Relaxed structures: R-3c InF3(10-14) on R-3 BaSnF6(01-12)

1 cell of InF3(10-14) on 1 of BaSnF6(01-12), with [1-210] along [01-1-1]; the film is strained by −4.0% and −4.6% in the plane and +3.4% along its normal. The learned potential PET-MAD placed the film on the substrate, for up to three pairs of terminations. DFT then relaxed up to 6 Å on each side of the interface, with the rest of the substrate held and the rest of the film rigid, and the same atoms of each slab alone.

The interface (6 Ba, 78 F, 14 In and 6 Sn atoms), relaxed in r2SCAN+rVV10:
104
Lattice="4.8797 0 0 0 7.32 0 0 0 53.76" pbc="T T F"
F 3.314 6.936 6.893
F 0.232 1.645 7.886
F 0.679 5.898 8.157
Sn 4.227 7.311 8.538
Ba 1.837 3.636 8.838
F 2.714 1.141 9.206
F 3.203 5.864 9.521
F 4.195 3.308 10.092
F 0.084 0.346 10.365
F 0.944 5.145 11.059
F 1.539 2.564 11.39
Ba 2.449 7.314 11.809
Sn 4.864 3.664 11.93
F 3.284 4.735 12.412
F 3.926 2.158 12.78
F 4.809 6.905 13.264
F 0.676 4.075 13.722
F 1.56 1.502 14.205
F 2.182 6.233 14.564
Sn 0.608 0 15.077
Ba 3.048 3.66 15.077
F 3.914 1.087 15.59
F 4.536 5.818 15.95
F 0.54 3.245 16.433
F 1.287 0.415 16.891
F 2.17 5.162 17.374
F 2.793 2.573 17.733
Ba 3.659 0 18.246
Sn 1.219 3.66 18.246
F 4.524 4.747 18.759
F 0.267 2.158 19.119
F 1.15 6.905 19.602
F 1.898 4.075 20.06
F 2.754 1.495 20.587
F 3.4 6.246 20.906
Ba 4.281 3.651 21.405
Sn 1.816 7.298 21.425
F 0.239 1.045 21.941
F 0.885 5.783 22.262
F 1.767 3.184 22.813
F 2.453 0.369 23.273
F 3.398 5.15 23.611
F 4.08 2.625 24.02
Ba 4.811 0.012 24.604
Sn 2.499 3.661 24.578
F 0.995 4.798 25.063
F 1.732 2.062 25.471
F 3.389 4.545 26.167
F 4.041 1.619 26.545
F 1.59 6.86 26.707
In 2.454 1.384 27.758
F 1.624 3.339 27.781
In 2.385 5.256 27.907
F 3.568 6.909 28.188
F 0.885 0.81 28.939
F 3.988 4.367 28.904
F 3.272 1.886 29.638
F 1.46 5.553 29.712
In 4.794 1.075 30.765
F 0.839 2.911 30.808
In 4.772 4.72 30.797
F 3.881 6.561 30.87
F 1.521 0.299 31.819
F 3.157 3.939 31.813
F 3.969 1.418 32.661
F 0.73 5.071 32.665
In 2.353 0.65 33.699
F 1.44 2.48 33.699
In 2.354 4.31 33.697
F 3.266 6.139 33.696
F 3.972 3.541 34.733
F 0.729 7.205 34.73
F 3.17 0.964 35.597
F 1.53 4.631 35.592
In 4.793 0.203 36.629
F 0.826 2.033 36.628
In 4.792 3.863 36.63
F 3.879 5.693 36.63
F 3.169 3.098 37.662
F 1.532 6.754 37.665
F 3.969 0.524 38.524
F 0.73 4.178 38.528
F 1.44 1.586 39.562
In 2.354 3.416 39.56
F 3.266 5.246 39.56
In 2.353 7.076 39.562
F 3.972 2.647 40.596
F 0.729 6.311 40.593
F 1.541 3.773 41.45
F 3.154 0.113 41.453
F 0.834 1.134 42.481
In 4.832 2.988 42.481
F 3.871 4.796 42.467
In 4.75 6.65 42.474
F 3.259 2.122 43.492
F 1.456 5.783 43.464
F 0.833 3.248 44.388
F 3.893 6.918 44.39
F 1.393 0.663 45.322
F 3.367 4.332 45.255
In 2.457 2.48 45.385
In 2.26 6.112 45.355
F 1.258 5.146 46.72
F 3.483 1.609 46.788

The strained slab of R-3c InF3(10-14) alone (42 F and 14 In atoms), relaxed in r2SCAN+rVV10:
56
Lattice="4.8797 0 0 0 7.32 0 0 0 33.6" pbc="T T F"
F 0.999 5.522 6.601
F 3.144 3.058 7.046
F 3.005 7.056 7.8
In 2.255 4.975 7.972
In 2.342 1.603 8.217
F 1.119 3.238 8.496
F 0.694 0.709 9.103
F 3.861 4.556 9.157
F 1.48 5.557 9.873
F 3.243 1.891 10.032
In 4.859 1.075 11.048
In 4.835 4.756 10.998
F 3.91 6.593 11.043
F 0.857 2.916 11.133
F 1.589 0.291 12.057
F 3.219 3.997 12.054
F 4.007 1.442 12.906
F 0.768 5.095 12.91
In 2.39 0.674 13.944
F 1.477 2.504 13.944
In 2.391 4.334 13.942
F 3.304 6.163 13.942
F 4.009 3.565 14.978
F 0.767 7.229 14.975
F 3.208 0.988 15.842
F 1.567 4.655 15.837
In 4.831 0.227 16.874
F 0.864 2.057 16.873
In 4.83 3.887 16.875
F 3.917 5.717 16.876
F 3.207 3.122 17.907
F 1.57 6.778 17.91
F 4.007 0.548 18.769
F 0.768 4.202 18.774
F 1.477 1.61 19.807
In 2.391 3.44 19.806
F 3.304 5.27 19.805
In 2.39 7.1 19.807
F 4.009 2.671 20.841
F 0.767 6.335 20.839
F 3.192 0.137 21.698
F 1.579 3.797 21.695
F 0.872 1.158 22.726
In 4.87 3.012 22.726
F 3.908 4.82 22.712
In 4.787 6.674 22.719
F 3.297 2.146 23.737
F 1.493 5.807 23.709
F 0.871 3.272 24.633
F 3.93 6.942 24.635
F 3.405 4.356 25.5
F 1.431 0.687 25.567
In 2.495 2.504 25.63
In 2.298 6.136 25.6
F 3.521 1.632 27.033
F 1.295 5.17 26.965
